Relaxed crystal structures

InPaO4 (P2/c), relaxed in r2SCAN:
{"group": "P2/c", "cell": {"a": 5.268, "b": 5.458, "c": 5.374, "beta": 85.92}, "sites": [["In", "2f", 0.5, 0.7042, 0.25], ["Pa", "2e", 0, 0.2344, 0.25], ["O", "4g", 0.2293, 0.9429, 0.4299], ["O", "4g", 0.2463, 0.4492, 0.4938]]}

InPaO4 (P21212), relaxed in r2SCAN:
{"group": "P2_12_12", "cell": {"a": 5.191, "b": 5.51, "c": 5.84}, "sites": [["In", "2a", 0, 0, 0.0595], ["Pa", "2b", 0, 0.5, 0.4195], ["O", "4c", 0.2245, 0.1725, 0.3484], ["O", "4c", 0.2314, 0.6775, 0.1567]]}

InPaO4 (Pbcn), relaxed in r2SCAN:
{"group": "Pbcn", "cell": {"a": 4.956, "b": 12.694, "c": 5.365}, "sites": [["Pa", "4c", 0, 0.1722, 0.25], ["In", "4c", 0, 0.435, 0.25], ["O", "8d", 0.2246, 0.3055, 0.4198], ["O", "8d", 0.2412, 0.5587, 0.4189]]}

InPaO4 (C2/c), relaxed in r2SCAN:
{"group": "I2/a", "cell": {"a": 5.389, "b": 10.896, "c": 5.281, "beta": 94.5}, "sites": [["Pa", "4e", 0.25, 0.1165, 0], ["In", "4e", 0.25, 0.6508, 0], ["O", "8f", 0.0755, 0.5301, 0.7278], ["O", "8f", 0.9886, 0.7244, 0.2463]]}

In7Pa3O18 (P-1), relaxed in r2SCAN:
{"group": "P-1", "cell": {"a": 6.4, "b": 6.409, "c": 10.047, "alpha": 73.36, "beta": 95.75, "gamma": 111.38}, "sites": [["In", "1a", 0, 0, 0], ["In", "2i", 0.4518, 0.9102, 0.1783], ["In", "2i", 0.0231, 0.7711, 0.4008], ["In", "2i", 0.0092, 0.4022, 0.2098], ["Pa", "1e", 0.5, 0.5, 0], ["Pa", "2i", 0.4867, 0.2939, 0.4], ["O", "2i", 0.6504, 0.892, 0.0274], ["O", "2i", 0.0884, 0.773, 0.1949], ["O", "2i", 0.1277, 0.3365, 0.0448], ["O", "2i", 0.1218, 0.1327, 0.352], ["O", "2i", 0.6367, 0.2788, 0.1723], ["O", "2i", 0.6762, 0.6516, 0.4397], ["O", "2i", 0.8745, 0.3845, 0.4012], ["O", "2i", 0.5908, 0.4558, 0.7846], ["O", "2i", 0.4258, 0.9176, 0.3913]]}

In4Pa2O11 (P2), relaxed in r2SCAN:
{"group": "P2", "cell": {"a": 8.175, "b": 5.371, "c": 5.33, "beta": 108.41}, "sites": [["Pa", "1a", 0, 0.234, 0], ["Pa", "1b", 0, 0.7578, 0.5], ["In", "2e", 0.3622, 0.7896, 0.1825], ["In", "2e", 0.3411, 0.2698, 0.6578], ["O", "2e", 0.1524, 0.9461, 0.2675], ["O", "2e", 0.1517, 0.0476, 0.7651], ["O", "2e", 0.1308, 0.4556, 0.3409], ["O", "2e", 0.237, 0.5435, 0.8724], ["O", "1c", 0.5, 0.0392, 0], ["O", "1d", 0.5, 0.0422, 0.5], ["O", "1d", 0.5, 0.537, 0.5]]}

InPaO4 (C2/c), relaxed in r2SCAN:
{"group": "C2/c", "cell": {"a": 11.626, "b": 5.359, "c": 5.352, "beta": 114.35}, "sites": [["In", "4e", 0, 0.7238, 0.25], ["Pa", "4d", 0.25, 0.25, 0.5], ["O", "8f", 0.8663, 0.9615, 0.3055], ["O", "8f", 0.8752, 0.4686, 0.3737]]}

InPaO4 (P4122), relaxed in r2SCAN:
{"group": "P4_122", "cell": {"a": 5.384, "c": 21.073}, "sites": [["In", "4a", 0, 0.4982, 0], ["In", "4b", 0.5, 0.0621, 0], ["Pa", "4c", -0.0301, -0.0301, 0.375], ["Pa", "4c", 0.4613, 0.4613, 0.375], ["O", "8d", 0.1668, 0.7371, 0.0668], ["O", "8d", 0.667, 0.8292, 0.0683], ["O", "8d", 0.2458, 0.2407, 0.063], ["O", "8d", 0.7451, 0.3243, 0.0644]]}

Pb3In4O12 (R3), relaxed in r2SCAN:
{"group": "R3", "cell": {"a": 9.736, "c": 9.004}, "sites": [["In", "3a", 0, 0, 0], ["In", "9b", 0.2541, 0.2149, 0.3347], ["Pb", "9b", 0.7417, 0.7881, 0.6395], ["O", "9b", 0.2123, 0.1818, 0.1009], ["O", "9b", 0.8018, 0.8231, 0.8718], ["O", "9b", 0.1888, 0.9728, 0.3759], ["O", "9b", 0.8184, 0.0294, 0.592]]}

In4Sn3O12 (R3), relaxed in r2SCAN:
{"group": "R3", "cell": {"a": 9.522, "c": 8.816}, "sites": [["In", "3a", 0, 0, 0], ["In", "9b", 0.2515, 0.2158, 0.3435], ["Sn", "9b", 0.7444, 0.789, 0.6482], ["O", "9b", 0.2191, 0.1808, 0.1057], ["O", "9b", 0.8017, 0.8128, 0.8751], ["O", "9b", 0.1953, 0.9738, 0.3842], ["O", "9b", 0.8281, 0.0283, 0.6038]]}
